Relaxed structures: Fm-3m RbBr(100) on F-43m GaP(100)

5 cells of RbBr(100) on 8 of GaP(100), with [031] along [001]; the film is strained by +0.3% and +0.3% in the plane and +0.2% along its normal. The learned potential PET-MAD placed the film on the substrate, for up to three pairs of terminations. DFT then relaxed up to 6 Å on each side of the interface, with the rest of the substrate held and the rest of the film rigid, and the same atoms of each slab alone.

The strained slab of Fm-3m RbBr(100) alone (30 Br and 30 Rb atoms), relaxed in r2SCAN+rVV10:
60
Lattice="7.6854 7.6854 0 -7.6854 7.6854 0 0 0 30.24" pbc="T T F"
Rb -0.403 2.568 6.54
Br 2.669 4.108 6.545
Br -1.946 5.646 6.538
Rb 1.128 7.181 6.539
Br 4.205 8.725 6.541
Rb -1.942 13.331 6.543
Br -6.555 7.187 6.557
Rb -3.476 8.716 6.552
Br -0.41 10.259 6.553
Rb 2.664 11.794 6.551
Rb 4.218 8.713 9.949
Br -0.395 2.561 9.961
Rb 2.677 4.107 9.954
Rb -1.92 5.634 9.95
Rb -6.543 7.175 9.967
Br 1.141 7.187 9.963
Br -3.473 8.715 9.965
Rb -0.399 10.252 9.964
Br 2.675 11.79 9.968
Br -1.931 13.329 9.964
Rb -0.4 2.558 13.403
Br 2.674 4.095 13.403
Br -1.938 5.632 13.403
Br -6.549 7.169 13.403
Rb 1.137 7.169 13.403
Rb -3.475 8.706 13.403
Br 4.211 8.706 13.403
Br -0.4 10.243 13.403
Rb 2.674 11.78 13.403
Rb -1.938 13.318 13.403
Br -0.4 2.558 16.839
Rb 2.674 4.095 16.839
Rb -1.938 5.632 16.839
Rb -6.549 7.169 16.839
Br 1.137 7.169 16.839
Br -3.475 8.706 16.839
Rb 4.211 8.706 16.839
Rb -0.4 10.243 16.839
Br 2.674 11.78 16.839
Br -1.938 13.318 16.839
Rb -0.389 2.567 20.283
Br 2.669 4.096 20.276
Br -1.942 5.633 20.276
Br -6.553 7.17 20.276
Rb 1.148 7.178 20.283
Rb -3.463 8.715 20.283
Br 4.206 8.707 20.276
Br -0.405 10.244 20.276
Rb 2.686 11.79 20.283
Rb -1.926 13.327 20.283
Br -0.401 2.558 23.702
Rb 2.674 4.096 23.702
Rb -1.937 5.633 23.702
Rb -6.548 7.17 23.702
Br 1.136 7.17 23.702
Br -3.475 8.707 23.702
Rb 4.212 8.707 23.702
Rb -0.4 10.244 23.702
Br 2.674 11.781 23.702
Br -1.938 13.318 23.702

The interface (30 Br, 56 Ga, 56 P and 30 Rb atoms), relaxed in r2SCAN+rVV10:
172
Lattice="7.6854 7.6854 0 -7.6854 7.6854 0 0 0 53.76" pbc="T T F"
P -1.919 3.831 6.952
P -5.761 7.674 6.952
P 1.924 7.674 6.952
P -1.919 11.517 6.952
Ga -3.376 3.841 8.645
Ga -0.467 3.842 8.649
Ga -7.219 7.684 8.645
Ga -4.31 7.685 8.649
Ga 0.466 7.684 8.645
Ga 3.375 7.685 8.649
Ga -3.376 11.527 8.645
Ga -0.467 11.527 8.649
P 0.002 1.92 9.927
P -3.841 5.763 9.927
P 0 5.765 9.927
P 3.845 5.763 9.927
P -3.843 9.608 9.927
P 0.002 9.605 9.927
P 3.843 9.608 9.927
P 0 13.45 9.927
Ga 1.923 1.947 11.307
Ga 1.922 5.737 11.305
Ga -1.92 5.79 11.307
Ga 5.765 5.79 11.307
Ga -1.92 9.58 11.305
Ga 1.923 9.632 11.307
Ga 5.765 9.58 11.305
Ga 1.922 13.422 11.305
P -1.922 3.842 12.649
P -5.765 7.684 12.649
P 1.92 7.684 12.649
P -1.922 11.527 12.649
P 1.921 3.842 12.676
P -1.922 7.685 12.676
P 5.763 7.685 12.676
P 1.921 11.527 12.676
Ga 0 0 14.015
Ga -3.843 3.843 14.015
Ga 0 3.843 14.015
Ga 3.843 3.843 14.015
Ga -3.843 7.685 14.015
Ga 0 7.685 14.015
Ga 3.843 7.685 14.015
Ga 0 11.528 14.015
P 0 1.921 15.374
P -3.843 5.764 15.374
P 0 5.764 15.374
P 3.843 5.764 15.374
P -3.843 9.607 15.374
P 0 9.607 15.374
P 3.843 9.607 15.374
P 0 13.45 15.374
Ga -1.921 1.921 16.732
Ga 1.921 1.921 16.732
Ga -5.764 5.764 16.732
Ga -1.921 5.764 16.732
Ga 1.921 5.764 16.732
Ga 5.764 5.764 16.732
Ga -1.921 9.607 16.732
Ga 1.921 9.607 16.732
P -1.921 3.843 18.091
P 1.921 3.843 18.091
P -5.764 7.685 18.091
P -1.921 7.685 18.091
P 1.921 7.685 18.091
P 5.764 7.685 18.091
P -1.921 11.528 18.091
P 1.921 11.528 18.091
Ga 0 0 19.45
Ga -3.843 3.843 19.45
Ga 0 3.843 19.45
Ga 3.843 3.843 19.45
Ga -3.843 7.685 19.45
Ga 0 7.685 19.45
Ga 3.843 7.685 19.45
Ga 0 11.528 19.45
P 0.004 1.933 20.818
P -3.86 5.773 20.82
P 0.003 5.765 20.793
P 3.834 5.754 20.817
P -3.836 9.607 20.799
P -0.001 9.596 20.823
P 3.851 9.607 20.805
P -0.002 13.448 20.812
Ga -1.906 5.777 22.143
Ga -1.932 1.938 22.179
Ga 1.896 5.755 22.177
Ga -5.739 9.622 22.165
Ga -1.943 9.595 22.181
Ga 1.946 9.591 22.17
Ga -1.915 13.432 22.17
Ga 1.892 13.46 22.202
P -1.906 3.893 23.538
P 5.772 7.682 23.512
P 1.929 11.507 23.538
P 1.931 3.84 23.586
P -5.761 7.737 23.566
P -1.914 7.661 23.566
P 1.937 7.659 23.56
P -1.921 11.504 23.559
Ga -0.023 0.443 24.836
Ga -0.011 3.373 24.841
Ga -3.834 4.326 24.811
Ga -3.843 7.181 24.829
Ga 3.884 7.244 24.838
Ga 0.02 8.207 24.819
Ga 0.017 11.017 24.823
Ga 3.867 4.331 24.859
P -0.607 1.909 26.415
P -4.365 5.754 26.453
P 4.285 5.792 26.488
P 0.201 9.603 26.541
Br -0.544 4.949 29.446
Rb -2.095 7.997 29.478
Br -3.633 11.043 29.497
Rb 4.082 11.096 29.508
Rb -0.598 12.623 29.492
Rb 0.982 1.871 29.609
Br -5.192 6.479 29.641
Rb 2.515 6.454 29.563
Br 5.577 8.01 29.555
Br 0.989 9.557 29.689
Rb -0.567 4.936 32.936
Br -2.098 7.998 32.941
Rb -3.628 11.066 32.949
Br 4.056 11.077 32.95
Br -0.569 12.615 32.946
Br 0.971 1.862 32.995
Rb -5.176 6.461 33.01
Br 2.51 6.454 32.974
Rb 5.582 8 32.97
Rb 0.975 9.543 33.03
Rb 0.974 1.853 36.395
Br -0.563 4.927 36.395
Br -5.175 6.464 36.395
Rb 2.511 6.464 36.395
Rb -2.1 8.001 36.395
Br 5.585 8.001 36.395
Br 0.974 9.538 36.395
Br -3.637 11.075 36.395
Rb 4.048 11.075 36.395
Rb -0.563 12.612 36.395
Br 0.974 1.853 39.832
Rb -0.563 4.927 39.832
Rb -5.175 6.464 39.832
Br 2.511 6.464 39.832
Br -2.1 8.001 39.832
Rb 5.585 8.001 39.832
Rb 0.974 9.538 39.832
Rb -3.637 11.075 39.832
Br 4.048 11.075 39.832
Br -0.563 12.612 39.832
Rb 0.986 1.862 43.276
Br -0.568 4.928 43.269
Br -5.179 6.465 43.269
Rb 2.523 6.473 43.276
Rb -2.089 8.01 43.276
Br 5.58 8.002 43.269
Br 0.969 9.539 43.269
Br -3.642 11.076 43.269
Rb 4.06 11.084 43.276
Rb -0.552 12.621 43.276
Br 0.974 1.853 46.695
Rb -0.563 4.928 46.695
Rb -5.174 6.465 46.695
Br 2.511 6.464 46.695
Br -2.101 8.001 46.695
Rb 5.586 8.002 46.695
Rb 0.975 9.539 46.695
Rb -3.637 11.076 46.695
Br 4.048 11.075 46.695
Br -0.563 12.613 46.695
